Relaxed structures from a DFT study of one Zr atom on free-standing pristine hexagonal bilayer SiO2

They can include metastable forms and reference structures, such as a clean host or a free molecule. Learned potentials proposed many of the starting structures, and made any amorphous part.

A slab (56 O, 28 Si and 1 Zr atoms), relaxed in r2SCAN+rVV10:
85
Lattice="13.1546 4.5569 0 -10.5236 9.1137 0 0 0 18" pbc="T T F"
O -1.329 2.3 6.714
O 1.309 2.268 6.715
O 3.939 2.298 6.697
O -5.243 4.557 6.724
O 0.017 4.561 6.696
O 5.284 4.558 6.724
O 10.535 4.557 6.715
O -6.584 6.818 6.696
O -1.325 6.821 6.723
O 3.934 6.815 6.724
O 9.193 6.82 6.696
O -3.955 6.851 6.723
O 1.305 6.852 6.725
O 6.564 6.856 6.723
O -7.869 9.114 6.714
O -2.615 9.113 6.723
O 2.65 9.11 6.697
O -3.957 11.375 6.725
O -1.329 11.407 6.697
O 1.302 11.371 6.714
O 3.939 11.403 6.715
Si 2.635 1.522 7.235
Si -0.001 3.044 7.235
Si 10.517 6.08 7.235
Si -7.889 7.592 7.235
Si 2.629 10.627 7.235
Si -0.006 12.149 7.235
Si 5.259 3.038 7.253
Si -5.264 6.078 7.253
Si -0.002 6.074 7.253
Si 5.261 6.076 7.26
Si -2.632 7.595 7.26
Si 2.63 7.597 7.253
Si 7.893 7.594 7.253
Si -2.63 10.633 7.253
O 2.672 1.54 8.855
O 5.245 3.029 8.869
O 0 3.084 8.855
O -5.279 6.085 8.869
O -0.001 6.057 8.869
O 5.261 6.076 8.873
O 10.483 6.102 8.855
O -7.854 7.57 8.855
O -2.632 7.595 8.873
O 2.63 7.613 8.869
O 7.907 7.586 8.869
O -2.616 10.642 8.869
O 2.627 10.587 8.855
O -0.042 12.13 8.855
Si 2.648 1.523 10.447
Si 0.004 3.055 10.447
Si 10.51 6.089 10.448
Si -7.881 7.582 10.447
Si 2.624 10.615 10.448
Si -0.019 12.147 10.448
Si 5.261 3.039 10.477
Si -5.262 6.077 10.477
Si -0.002 6.076 10.477
Si 5.261 6.076 10.482
Si -2.632 7.595 10.481
Si 2.63 7.594 10.477
Si 7.891 7.594 10.477
Si -2.632 10.632 10.477
O -1.268 2.202 11.039
O 1.269 2.192 11.037
O 3.94 2.269 11.032
O 0.013 4.548 11.032
O -5.258 4.557 11.017
O 5.247 4.555 11.022
O 10.62 4.561 11.037
O -6.594 6.828 11.032
O -1.326 6.814 11.022
O 1.312 6.839 11.018
O 3.951 6.849 11.022
O 6.586 6.824 11.022
O 9.218 6.836 11.032
O -3.961 6.854 11.022
O -7.984 9.11 11.039
O -2.608 9.116 11.022
O 2.624 9.123 11.032
O -3.95 11.388 11.018
O -1.316 11.41 11.032
O 1.356 11.472 11.04
O 3.893 11.474 11.037
Zr -0.001 0 11.304

A slab (56 O, 28 Si and 1 Zr atoms, net moment 2 μB), relaxed in r2SCAN+rVV10:
85
Lattice="13.1546 4.5569 0 -10.5236 9.1137 0 0 0 18" pbc="T T F"
O -1.321 2.271 5.578
O 1.308 2.251 5.578
O 3.939 2.272 5.563
O 0.011 4.539 5.571
O 5.272 4.54 5.565
O 10.535 4.538 5.563
O -6.584 6.807 5.565
O -3.954 6.826 5.563
O -1.322 6.807 5.579
O 1.307 6.828 5.579
O 3.939 6.807 5.563
O 6.57 6.828 5.566
O 9.202 6.807 5.563
O -7.882 9.096 5.563
O -2.621 9.096 5.563
O 2.641 9.097 5.562
O 7.903 9.095 5.565
O -3.954 11.365 5.565
O -1.323 11.384 5.565
O 1.308 11.364 5.564
O 3.939 11.385 5.565
Si 2.633 1.5 6.103
Si -0.001 3.022 6.112
Si 5.261 3.021 6.102
Si -5.263 6.057 6.102
Si -0.002 6.056 6.113
Si 5.26 6.059 6.102
Si 10.52 6.056 6.103
Si -7.894 7.577 6.101
Si -2.636 7.578 6.103
Si 2.632 7.579 6.103
Si 7.892 7.576 6.102
Si -2.633 10.615 6.101
Si 2.63 10.615 6.101
Si -0.001 12.133 6.101
O 2.641 1.496 7.714
O -0.001 3.037 7.726
O 5.26 3.021 7.713
O -0.002 6.041 7.727
O -5.263 6.057 7.713
O 5.258 6.06 7.713
O 10.514 6.051 7.714
O -7.893 7.579 7.713
O -2.644 7.583 7.714
O 2.639 7.585 7.714
O 7.894 7.575 7.713
O -2.633 10.613 7.713
O 2.63 10.615 7.712
O -0.002 12.134 7.712
Si 2.643 1.496 9.325
Si 0 3.003 9.336
Si 5.263 3.024 9.325
Si 10.513 6.05 9.325
Si -5.266 6.054 9.326
Si -0.002 6.076 9.337
Si 5.261 6.06 9.326
Si -7.893 7.576 9.325
Si -2.646 7.583 9.325
Si 2.64 7.585 9.325
Si 7.892 7.575 9.326
Si -2.633 10.616 9.325
Si 2.631 10.619 9.325
Si -0.002 12.13 9.325
O -1.318 2.245 9.858
O 1.328 2.262 9.858
O 3.956 2.252 9.864
O -0.009 4.539 9.883
O 5.25 4.542 9.861
O 10.507 4.534 9.864
O -6.579 6.815 9.861
O -3.95 6.811 9.864
O -1.322 6.831 9.857
O 1.324 6.819 9.857
O 3.953 6.829 9.865
O 6.581 6.81 9.861
O 9.209 6.821 9.864
O -7.89 9.093 9.864
O -2.653 9.099 9.864
O 2.628 9.101 9.864
O 7.885 9.093 9.861
O -3.938 11.392 9.86
O -1.31 11.359 9.86
O 1.318 11.382 9.86
O 3.946 11.376 9.86
Zr 0.005 4.545 12.438

A slab (56 O, 28 Si and 1 Zr atoms, net moment 2 μB), relaxed in r2SCAN+rVV10:
85
Lattice="13.1546 4.5569 0 -10.5236 9.1137 0 0 0 18" pbc="T T F"
O 1.304 11.398 5.902
O 10.457 4.683 6.596
O 4.068 11.353 6.603
O 1.373 2.34 7.037
O -5.24 4.584 6.992
O 6.591 6.804 7.046
O -3.946 6.943 7.049
Si 2.498 10.895 6.981
Si 0.28 12.196 6.977
O 4.048 2.212 7.074
O -1.278 2.3 7.094
O 0.02 4.626 7.072
O 5.142 4.605 7.113
O -1.306 6.916 7.12
O -7.933 9.113 7.092
O 2.543 9.252 7.058
O -1.176 11.436 7.052
O 6.713 2.455 7.218
O 1.342 6.923 7.235
O 3.961 7.016 7.233
O -2.606 9.231 7.226
O -6.574 6.863 7.405
O 9.245 6.883 7.428
Si 10.579 5.992 7.537
Si -8.015 7.559 7.54
Si 2.673 1.538 7.581
Si 0.046 3.097 7.581
Si -5.181 6.077 7.631
Si 7.836 7.65 7.634
Si 5.293 3.085 7.652
Si 0.004 6.141 7.661
Si 5.24 6.129 7.655
Si -2.628 7.68 7.657
Si 2.62 7.792 7.73
Si -2.482 10.773 7.722
Zr 1.869 12.376 9.037
O 10.855 5.547 9.133
O -8.512 7.575 9.142
O 2.618 1.548 9.193
O 0.069 3.06 9.193
O -4.937 5.91 9.209
O 7.553 7.797 9.208
O 5.198 3.061 9.26
O -0.065 6.048 9.267
O 5.31 6.055 9.266
O -2.662 7.593 9.267
O -2.452 10.798 9.348
O 2.629 7.837 9.354
O 2.343 10.607 9.797
O 0.095 11.911 9.794
Si 10.559 5.918 10.736
Si -8.06 7.513 10.75
Si 2.613 1.482 10.801
Si -0.005 3.021 10.801
Si -5.229 6.02 10.781
Si 7.833 7.602 10.775
Si 5.22 3.021 10.867
Si -0.041 6.053 10.873
Si 5.263 6.053 10.876
O 9.183 6.725 10.928
Si -2.672 7.592 10.876
O -6.694 6.687 10.964
Si 2.614 7.627 10.958
Si -2.614 10.665 10.954
O -1.375 2.288 11.235
O -7.854 9.04 11.237
O 1.242 2.147 11.345
O 3.876 2.283 11.389
O -5.182 4.528 11.422
O 0.027 4.518 11.392
O 5.276 4.534 11.424
O -1.398 6.748 11.414
O 1.266 6.841 11.389
O 3.917 6.772 11.387
O 6.579 6.826 11.431
O -4.055 6.929 11.419
O -2.58 9.112 11.396
Si 2.529 10.567 11.381
O -4.031 11.305 11.389
Si -0.032 12.063 11.377
O 10.552 4.573 11.636
O 3.915 11.413 11.645
O 2.661 9.014 11.806
O -1.457 11.432 11.8
O 1.257 11.333 12.098

A slab (56 O, 28 Si and 1 Zr atoms, net moment 2 μB), relaxed in r2SCAN+rVV10:
85
Lattice="13.1546 4.5569 0 -10.5236 9.1137 0 0 0 18" pbc="T T F"
O -1.468 2.548 6.817
O -7.586 9.101 6.817
O 1.153 11.128 6.815
O 1.169 2.045 6.911
O 3.813 2.443 6.865
O -5.099 4.519 6.871
O 10.781 4.542 6.902
O 0.207 4.562 6.859
O 5.381 4.551 6.866
O -6.677 6.641 6.862
O 9.123 6.634 6.867
O -1.374 6.716 6.862
O 3.883 6.722 6.864
O -4.021 6.932 6.861
O 6.512 6.934 6.865
O 1.255 6.99 6.869
O -2.511 9.116 6.86
O 2.837 9.132 6.866
O -4.064 11.256 6.871
O -1.435 11.56 6.86
O 3.818 11.62 6.904
Si 2.633 1.477 7.407
Si 5.221 3.037 7.4
Si -0.034 3.056 7.4
Si -5.264 6.041 7.392
Si 0.02 6.085 7.392
Si 5.259 6.069 7.399
Si 10.55 6.095 7.404
Si -7.862 7.605 7.397
Si -2.635 7.588 7.385
Si 2.65 7.613 7.398
Si 7.902 7.555 7.4
Si -2.664 10.638 7.391
Si 2.594 10.637 7.399
Si -0.011 12.109 7.394
Zr 2.621 13.655 8.244
O 2.691 1.512 9.02
O 5.231 3.033 9.012
O -0.035 3.108 9.013
O -5.269 6.059 9.003
O 0.008 6.074 9.004
O 5.258 6.071 9.01
O 10.5 6.117 9.018
O -7.832 7.585 9.011
O -2.636 7.59 8.996
O 2.642 7.612 9.009
O 7.902 7.566 9.011
O -2.643 10.634 9.002
O 2.592 10.603 9.014
O -0.031 12.093 9.008
Si 2.633 1.514 10.636
Si -0.009 3.049 10.631
Si 5.249 3.034 10.625
Si -5.262 6.063 10.616
Si 0.001 6.078 10.617
Si 5.258 6.071 10.621
Si 10.52 6.076 10.636
Si -7.883 7.59 10.63
Si -2.635 7.59 10.608
Si 2.633 7.597 10.622
Si 7.893 7.581 10.624
Si -2.643 10.628 10.615
Si 2.623 10.628 10.634
Si -0.011 12.136 10.629
O 1.333 2.319 11.143
O 10.473 4.548 11.144
O -3.93 6.798 11.145
O -1.301 6.865 11.144
O -2.673 9.108 11.145
O 3.969 11.35 11.144
O -1.312 2.269 11.172
O 3.954 2.257 11.185
O 6.58 2.297 11.151
O -0.029 4.566 11.174
O 5.233 4.553 11.159
O -6.558 6.847 11.169
O 1.328 6.817 11.151
O 6.585 6.808 11.159
O 9.215 6.848 11.18
O 3.957 6.852 11.158
O -7.904 9.107 11.173
O 2.609 9.111 11.173
O 7.866 9.102 11.151
O -1.317 11.36 11.164
O 1.312 11.394 11.173

A slab (56 O, 28 Si and 1 Zr atoms, net moment 2 μB), relaxed in r2SCAN+rVV10:
85
Lattice="13.1546 4.5569 0 -10.5236 9.1137 0 0 0 18" pbc="T T F"
O 10.454 4.558 5.903
O 9.168 6.946 6.2
O -1.394 11.307 6.191
O -1.292 2.254 6.363
O 1.31 11.399 6.355
O 3.92 2.227 6.607
O 6.551 2.298 6.611
O 5.152 4.568 6.586
Si 10.434 6.039 6.624
O 1.323 6.746 6.576
O -3.967 6.805 6.576
O -1.33 6.801 6.57
O 6.596 6.783 6.602
O -6.615 6.864 6.61
O 3.97 6.954 6.58
O -2.689 9.09 6.612
O 7.793 9.123 6.609
Si -0.11 12.188 6.619
O -8.027 9.09 6.654
O 1.288 2.302 6.763
O 3.894 11.314 6.758
Si 7.931 7.575 7.046
Si -2.613 10.646 7.041
Si 5.22 3.045 7.127
O -0.093 4.505 7.067
Si -5.297 6.083 7.132
Si 5.239 6.094 7.123
Si -2.651 7.564 7.124
O 2.455 9.124 7.059
Si 2.614 1.495 7.198
Si -0.024 6.113 7.224
Si 2.598 7.519 7.223
Si -7.934 7.57 7.197
Si -0.118 2.911 7.262
Si 2.475 10.722 7.253
O 10.371 5.852 8.207
O -0.17 12.367 8.202
O -2.425 10.739 8.646
O 5.203 3.063 8.733
O -5.273 6.122 8.74
O 5.247 6.087 8.733
O -2.626 7.525 8.734
O 8.125 7.499 8.652
O 2.684 1.451 8.806
O 0.002 6.449 8.792
O 2.647 7.189 8.791
O -7.879 7.595 8.807
O -0.292 2.476 8.867
O 2.304 11.159 8.858
Zr 11.656 4.543 8.964
Si 5.317 3.05 10.34
Si -5.205 6.051 10.348
Si 5.336 6.099 10.343
Si 8.09 7.513 10.278
Si -2.597 7.622 10.345
Si -2.469 10.723 10.27
Si 2.704 1.488 10.418
Si 0.018 6.135 10.367
Si -7.856 7.545 10.418
Si 2.671 7.505 10.364
Si -0.045 2.931 10.464
Si 2.538 10.704 10.457
O 0.06 4.532 10.578
O 2.649 9.106 10.571
O -5.038 4.506 10.78
O 6.693 6.85 10.776
O -2.471 9.174 10.767
O -3.859 11.399 10.766
O 1.353 2.237 10.905
O 4.016 2.273 10.928
O 5.327 4.573 10.88
O -6.584 6.692 10.925
O 9.318 6.714 10.945
O -3.966 6.944 10.886
O 3.927 11.402 10.911
O -1.242 11.518 10.943
Si 10.706 5.835 11.022
O -1.337 6.791 10.955
O 1.349 6.814 11.009
O 4.042 6.879 10.95
O -7.813 9.073 10.96
Si 0.159 12.376 11.019
O -1.239 2.383 11.403
O 1.341 11.246 11.397
O 10.524 4.549 12.097

A slab (56 O, 28 Si and 1 Zr atoms), relaxed in r2SCAN+rVV10:
85
Lattice="13.1546 4.5569 0 -10.5236 9.1137 0 0 0 18" pbc="T T F"
O 1.855 1.116 6.413
Zr -0.001 0.528 6.588
O 4.218 2.194 6.995
O -0.056 4.587 7.041
O 6.814 2.51 7.089
O 5.275 4.658 7.084
O 3.753 6.81 7.132
O -1.418 6.852 7.119
O 1.167 7.001 7.109
O -2.6 9.206 7.134
O 4.056 11.552 7.116
O 10.83 4.735 7.215
O -6.597 6.214 7.171
O -4.032 6.927 7.165
O 6.299 7.157 7.208
O 2.638 9.238 7.156
O -1.119 11.465 7.171
O 1.532 11.693 7.152
O -4.831 4.361 7.26
O 8.71 6.278 7.328
O -2.136 2.922 7.39
Si 3.056 1.168 7.462
Si -0.448 3.031 7.506
O -6.931 8.74 7.502
Si 5.4 3.122 7.581
Si -0.082 6.088 7.617
Si -5.118 5.878 7.736
Si 5.118 6.156 7.677
Si -2.682 7.67 7.671
Si 2.511 7.686 7.662
Si -2.5 10.731 7.663
Si 2.759 10.75 7.709
Si 10.229 6.17 7.843
Si -7.618 7.306 7.757
Si 7.756 7.503 7.79
Si 0.135 12.281 7.757
O 2.611 1.585 8.969
O -0.231 3.149 9.155
O 5.357 3.099 9.189
O -0.037 6.106 9.232
O -5.168 5.988 9.348
O 5.161 6.089 9.287
O -7.843 7.117 9.329
O -2.686 7.673 9.282
O 2.552 7.692 9.271
O -2.533 10.704 9.271
O 2.67 10.731 9.311
O 10.286 5.959 9.424
O 7.773 7.563 9.4
O 0.081 12.253 9.351
Si 2.589 1.513 10.585
Si -0.077 3.056 10.737
Si 5.241 3.038 10.793
Si -0.026 6.07 10.84
Si 5.178 6.068 10.902
Si -7.859 7.506 10.889
Si -2.641 7.62 10.893
Si 2.57 7.627 10.882
Si -2.62 10.665 10.883
Si 2.653 10.669 10.937
Si -5.233 6.054 10.963
Si 10.447 6.084 11.021
Si 7.812 7.576 11.011
Si 0.019 12.199 10.978
O 1.254 2.221 11.135
O -7.893 9.095 11.094
O 3.896 2.25 11.19
O -1.373 2.333 11.402
O 6.55 2.282 11.368
O 0.028 4.548 11.364
O 5.187 4.533 11.395
O -1.339 6.825 11.394
O 3.859 6.827 11.421
O 1.252 6.876 11.403
O -2.617 9.146 11.422
O 2.622 9.141 11.433
O -1.317 11.433 11.448
O -3.927 6.843 11.475
O 6.474 6.821 11.504
O -6.524 6.858 11.513
O 7.857 9.102 11.533
O 1.329 11.411 11.476
O 3.964 11.402 11.521
O 10.535 4.573 11.587
O 9.12 6.815 11.578

A slab (56 O, 28 Si and 1 Zr atoms, net moment 2 μB), relaxed in r2SCAN+rVV10:
85
Lattice="13.1546 4.5569 0 -10.5236 9.1137 0 0 0 18" pbc="T T F"
O 1.321 2.323 6.812
O -1.345 2.358 6.814
O 5.279 4.545 6.838
O -5.24 4.556 6.822
O 0.013 4.577 6.834
O 10.512 4.556 6.785
O 6.571 6.839 6.84
O -3.973 6.873 6.842
O -7.841 9.11 6.793
O -2.598 9.119 6.838
O 2.666 9.088 6.835
O 1.279 11.298 6.816
O -3.961 11.366 6.82
O 3.944 11.352 6.81
O -1.339 6.822 6.858
O 3.935 6.793 6.858
O 1.298 6.857 6.852
O 3.926 2.278 6.95
O -6.606 6.816 6.956
O 9.205 6.807 6.959
O -1.325 11.431 6.957
Si 2.586 1.501 7.378
Si 5.275 3.034 7.394
Si -0.002 3.062 7.381
Si -5.252 6.065 7.396
Si -0.008 6.085 7.39
Si 5.266 6.061 7.387
Si 10.566 6.06 7.378
Si -7.941 7.606 7.379
Si -2.641 7.603 7.388
Si 2.633 7.58 7.39
Si 7.876 7.604 7.395
Si -2.647 10.628 7.396
Si 2.628 10.604 7.382
Si 0.042 12.166 7.378
O 2.429 1.415 9.001
O 0.001 3.141 9.002
O 5.338 3.061 9
Zr 13.137 4.554 9.001
O -5.19 6.02 9.001
O 10.729 5.966 9.001
O -0.01 6.091 9.002
O 5.283 6.055 9
O -2.656 7.612 9.002
O 2.636 7.574 9.002
O -8.1 7.695 9.002
O 7.813 7.651 9
O 2.629 10.525 9.002
O -2.715 10.597 9.001
O 0.204 12.259 9.001
Si 2.586 1.501 10.624
Si 5.274 3.035 10.607
Si -0.002 3.062 10.622
Si -5.252 6.065 10.607
Si -0.007 6.086 10.614
Si 5.267 6.061 10.614
Si 10.566 6.06 10.624
Si -7.941 7.606 10.624
Si -2.641 7.604 10.615
Si 2.634 7.58 10.613
Si 7.877 7.603 10.606
Si -2.648 10.629 10.607
Si 2.628 10.604 10.622
Si 0.042 12.166 10.624
O -6.596 6.834 11.046
O 9.217 6.827 11.042
O -1.314 11.412 11.045
O 3.936 2.261 11.051
O -1.326 6.844 11.145
O 3.949 6.815 11.145
O -1.334 2.339 11.19
O 1.332 2.341 11.189
O 5.256 4.545 11.162
O -5.261 4.555 11.18
O -0.01 4.577 11.17
O 10.49 4.556 11.215
O 1.312 6.836 11.152
O 6.584 6.819 11.161
O -3.961 6.853 11.162
O -7.858 9.11 11.213
O -2.622 9.12 11.165
O 2.644 9.088 11.169
O 1.289 11.316 11.189
O 3.954 11.335 11.192
O -3.951 11.386 11.181

A slab (56 O, 28 Si and 1 Zr atoms, net moment 2 μB), relaxed in r2SCAN+rVV10:
85
Lattice="13.1546 4.5569 0 -10.5236 9.1137 0 0 0 18" pbc="T T F"
O -1.363 2.321 6.812
O 1.331 2.312 6.79
O 6.577 2.288 6.821
O 5.229 4.557 6.84
O 10.448 4.575 6.81
O -6.551 6.844 6.834
O -1.31 6.834 6.838
O 1.316 6.828 6.819
O 9.184 6.847 6.834
O 3.944 6.855 6.836
O -7.851 9.096 6.81
O -2.627 9.114 6.838
O 3.997 11.33 6.813
O 1.298 11.373 6.784
O -0.001 4.543 6.949
O -3.929 6.824 6.857
O 6.563 6.829 6.857
O 7.877 9.114 6.851
O 3.936 2.261 6.955
O 2.602 9.129 6.955
O -1.305 11.392 6.961
Si 2.592 1.487 7.377
Si -0.013 2.994 7.377
Si 5.272 3.045 7.394
Si -5.253 6.074 7.389
Si 0.003 6.089 7.394
Si 5.244 6.076 7.386
Si 10.497 6.089 7.38
Si -7.875 7.581 7.38
Si -2.622 7.596 7.386
Si 2.62 7.581 7.394
Si 7.875 7.597 7.389
Si -2.652 10.626 7.395
Si 2.634 10.679 7.377
Si 0.03 12.185 7.377
O 2.435 1.392 9
O -0.016 2.815 9
O 5.341 3.075 9
O -5.247 6.074 9.001
O 5.228 6.066 9
O 10.43 6.13 9.001
O 0.012 6.158 9
O -7.808 7.543 9.001
O 2.613 7.507 9
O -2.607 7.607 9
O 7.869 7.598 9.001
O -2.727 10.594 9
O 2.636 10.867 9
O 0.194 12.28 9
Zr 2.618 13.656 8.997
Si 2.591 1.487 10.622
Si -0.013 2.994 10.623
Si 5.271 3.044 10.606
Si -5.252 6.074 10.613
Si 0.003 6.089 10.606
Si 5.243 6.075 10.614
Si 10.496 6.09 10.622
Si -7.874 7.581 10.622
Si -2.621 7.596 10.614
Si 2.62 7.582 10.605
Si 7.874 7.597 10.613
Si -2.652 10.627 10.605
Si 2.634 10.68 10.623
Si 0.031 12.185 10.623
O 3.936 2.26 11.044
O 2.604 9.129 11.044
O -1.306 11.394 11.039
O 0 4.543 11.05
O -3.928 6.824 11.144
O 6.561 6.829 11.144
O -1.364 2.323 11.188
O 1.332 2.313 11.21
O 6.577 2.287 11.179
O 5.228 4.556 11.16
O 10.449 4.575 11.19
O -6.55 6.843 11.169
O -1.31 6.834 11.162
O 1.316 6.828 11.18
O 9.183 6.846 11.168
O 3.943 6.855 11.164
O -7.851 9.095 11.19
O -2.626 9.115 11.162
O 7.877 9.114 11.151
O 3.997 11.33 11.188
O 1.296 11.371 11.216

A slab (56 O and 28 Si atoms), relaxed in r2SCAN+rVV10:
84
Lattice="13.1546 4.5569 0 -10.5236 9.1137 0 0 0 18" pbc="T T F"
O 1.293 2.235 6.853
O -1.338 2.311 6.852
O 3.923 2.313 6.852
O -5.217 4.551 6.851
O 0.044 4.552 6.851
O 5.309 4.551 6.852
O 10.571 4.55 6.853
O -6.603 6.788 6.853
O -1.34 6.79 6.851
O 3.922 6.787 6.851
O 9.186 6.79 6.852
O -3.972 6.87 6.852
O 1.291 6.87 6.852
O 6.554 6.869 6.852
O -7.847 9.108 6.853
O -2.586 9.108 6.852
O 2.679 9.107 6.852
O -3.971 11.345 6.852
O 1.289 11.343 6.851
O -1.34 11.426 6.851
O 3.92 11.429 6.853
Si 2.631 1.514 7.389
Si -0.001 3.033 7.388
Si 5.262 3.032 7.388
Si -5.264 6.07 7.388
Si -0.001 6.071 7.388
Si 5.261 6.07 7.388
Si 10.524 6.069 7.388
Si -7.895 7.589 7.389
Si -2.632 7.589 7.387
Si 2.631 7.588 7.387
Si 7.893 7.589 7.387
Si -2.632 10.626 7.388
Si 2.629 10.626 7.388
Si -0.001 12.144 7.388
O 2.633 1.512 9
O -0.003 3.035 8.999
O 5.261 3.031 9
O -5.263 6.069 9
O -0.003 6.07 8.999
O 5.26 6.07 8.999
O 10.524 6.071 8.999
O -7.895 7.59 9
O -2.632 7.588 8.999
O 2.63 7.588 8.999
O 7.894 7.59 8.999
O -2.632 10.626 8.999
O 2.627 10.626 8.999
O -0.001 12.143 8.999
Si 2.63 1.513 10.611
Si -0.001 3.033 10.611
Si 5.261 3.032 10.611
Si -5.264 6.069 10.611
Si -0.002 6.07 10.61
Si 5.261 6.07 10.611
Si 10.523 6.07 10.611
Si -7.895 7.589 10.612
Si -2.633 7.588 10.611
Si 2.63 7.588 10.61
Si 7.892 7.589 10.611
Si -2.633 10.626 10.611
Si 2.629 10.626 10.611
Si -0.002 12.145 10.611
O -1.32 2.279 11.147
O 1.311 2.267 11.146
O 3.941 2.28 11.149
O -5.256 4.551 11.148
O 0.006 4.551 11.148
O 5.269 4.551 11.148
O 10.531 4.55 11.146
O -6.583 6.822 11.148
O -3.952 6.836 11.147
O -1.321 6.822 11.147
O 1.31 6.836 11.146
O 3.941 6.822 11.147
O 6.573 6.836 11.146
O 9.204 6.823 11.147
O -7.886 9.108 11.149
O -2.625 9.107 11.147
O 2.638 9.107 11.147
O -3.952 11.379 11.148
O -1.321 11.393 11.148
O 1.309 11.378 11.148
O 3.94 11.394 11.147
